Relaxed surfaces of MoLiO2 (I41/amd)

Miller indices refer to the conventional cell with roughly a = 4.2 Å, c = 8.9 Å. A slab's termination, or an adsorbate's site, needn't be the most stable one. Unless it was free, the lattice is the bulk crystal's, which may come from another functional.

A (001) slab (12 Li, 12 Mo and 24 O atoms), relaxed in r2SCAN+U:
48
Lattice="6.0111 0 0 0 6.0122 0 0 0 25.6299" pbc="T T F"
O 5.878 0.002 7.291
Mo 1.386 1.492 7.318
O 2.872 3.008 7.291
Mo 4.391 4.498 7.318
Li 4.379 1.504 7.408
O 5.9 2.999 7.392
Li 1.372 4.51 7.408
O 2.894 6.005 7.392
Li 5.806 0.069 9.353
O 1.27 1.59 9.385
Li 2.8 3.075 9.353
O 4.276 4.596 9.384
Mo 2.794 0.094 9.519
Mo 5.799 3.1 9.519
O 4.321 1.583 9.563
O 1.315 4.589 9.563
Mo 4.178 1.444 11.7
O 5.658 2.962 11.669
Mo 1.172 4.45 11.7
O 2.653 5.968 11.67
Li 1.166 1.464 11.794
O 2.697 2.961 11.786
Li 4.17 4.47 11.795
O 5.703 5.968 11.786
Li 2.586 0.039 13.835
O 4.06 1.548 13.844
Li 5.591 3.045 13.836
O 1.054 4.553 13.843
Mo 5.584 0.059 13.93
Mo 2.578 3.065 13.93
O 1.098 1.547 13.961
O 4.103 4.554 13.96
Mo 0.958 1.409 16.111
O 2.436 2.927 16.067
Mo 3.963 4.415 16.111
O 5.441 5.933 16.067
O 5.486 2.919 16.245
O 2.481 5.925 16.246
Li 3.956 1.434 16.277
Li 0.95 4.44 16.277
O 0.857 1.51 18.238
Li 2.378 3.006 18.222
O 3.862 4.516 18.237
Li 5.384 6.011 18.222
Mo 2.365 0.011 18.311
O 3.884 1.501 18.339
Mo 5.371 3.017 18.311
O 0.878 4.507 18.339

A (105) slab (28 Li, 28 Mo and 56 O atoms), relaxed in r2SCAN+U:
112
Lattice="8.5018 0 0 -1.9706 11.3534 0 0 0 26.4328" pbc="T T F"
O 0.09 11.041 7.394
Mo 2.206 10.968 7.409
O 4.341 11.042 7.394
Mo 6.457 10.968 7.409
O 2.245 9.123 7.913
O 6.496 9.123 7.913
Li 0.107 9.198 8.187
Li 4.358 9.198 8.187
O 2.241 2.716 8.563
O 6.492 2.716 8.563
Li 0.126 2.756 8.672
Li 4.377 2.756 8.672
Mo 2.237 7.303 8.988
Mo 6.488 7.303 8.988
O 0.112 7.363 9.034
O 4.363 7.363 9.034
O 0.133 0.729 9.086
O 4.384 0.729 9.086
Mo 2.247 0.777 9.233
Mo 6.498 0.777 9.233
O 2.269 5.475 9.838
O 6.52 5.475 9.838
Li 0.122 5.518 9.933
Li 4.373 5.518 9.933
O 0.248 10.181 10.189
O 4.499 10.181 10.189
Li 2.39 10.172 10.302
Li 6.641 10.172 10.302
O 0.105 3.519 10.545
Mo 2.236 3.52 10.474
O 4.355 3.519 10.545
Mo 6.487 3.52 10.474
O 2.407 8.212 10.841
O 6.658 8.212 10.841
Mo 0.273 8.235 10.982
Mo 4.524 8.235 10.982
O 2.264 1.48 11.288
O 6.515 1.48 11.288
Li 0.131 1.587 11.455
Li 4.382 1.587 11.455
Li 2.379 6.216 11.793
Li 6.629 6.215 11.793
O 0.24 6.316 11.852
O 4.491 6.316 11.852
O -1.874 10.935 12.233
Mo 0.257 10.912 12.199
O 2.376 10.936 12.233
Mo 4.508 10.912 12.199
Mo 0.287 4.315 12.55
O 2.418 4.275 12.556
Mo 4.538 4.315 12.55
O 6.669 4.275 12.556
O 0.282 8.94 13.024
O 4.533 8.94 13.024
Li 2.383 2.353 13.243
Li 6.634 2.353 13.243
Li 2.405 8.952 13.19
Li 6.655 8.952 13.19
O 0.255 2.364 13.408
O 4.506 2.364 13.408
Mo 0.25 6.989 13.883
O 2.37 7.029 13.877
Mo 4.5 6.989 13.883
O 6.62 7.029 13.877
Mo 0.28 0.392 14.234
O 2.411 0.369 14.2
Mo 4.531 0.393 14.234
O 6.662 0.369 14.2
O 0.297 4.989 14.581
O 4.547 4.989 14.581
Li 2.409 5.089 14.64
Li 6.66 5.089 14.64
Li 0.406 9.717 14.977
Li 4.656 9.718 14.977
O 2.524 9.824 15.145
O 6.775 9.824 15.145
Mo 0.264 3.07 15.451
Mo 4.515 3.07 15.451
O 2.381 3.092 15.591
O 6.632 3.092 15.591
O 0.432 7.786 15.887
O 4.683 7.786 15.887
Mo 2.552 7.784 15.959
Mo 6.802 7.784 15.959
Li 2.397 1.132 16.131
Li 6.648 1.132 16.131
O 0.289 1.123 16.244
O 4.54 1.123 16.244
Li 0.414 5.787 16.5
Li 4.665 5.787 16.5
O 2.519 5.83 16.595
O 6.77 5.83 16.595
Mo -1.71 10.527 17.199
Mo 2.541 10.527 17.199
O 0.404 10.576 17.347
O 4.655 10.576 17.347
O 0.425 3.941 17.399
O 4.676 3.941 17.399
Mo 2.55 4.002 17.444
Mo 6.801 4.002 17.444
Li 0.411 8.548 17.76
Li 4.661 8.548 17.76
O 2.547 8.588 17.87
O 6.798 8.588 17.87
Li 0.429 2.106 18.246
Li 4.68 2.106 18.246
O 2.542 2.181 18.52
O 6.793 2.181 18.519
O 0.447 0.263 19.038
Mo 2.581 0.336 19.024
O 4.698 0.263 19.038
Mo 6.832 0.336 19.024
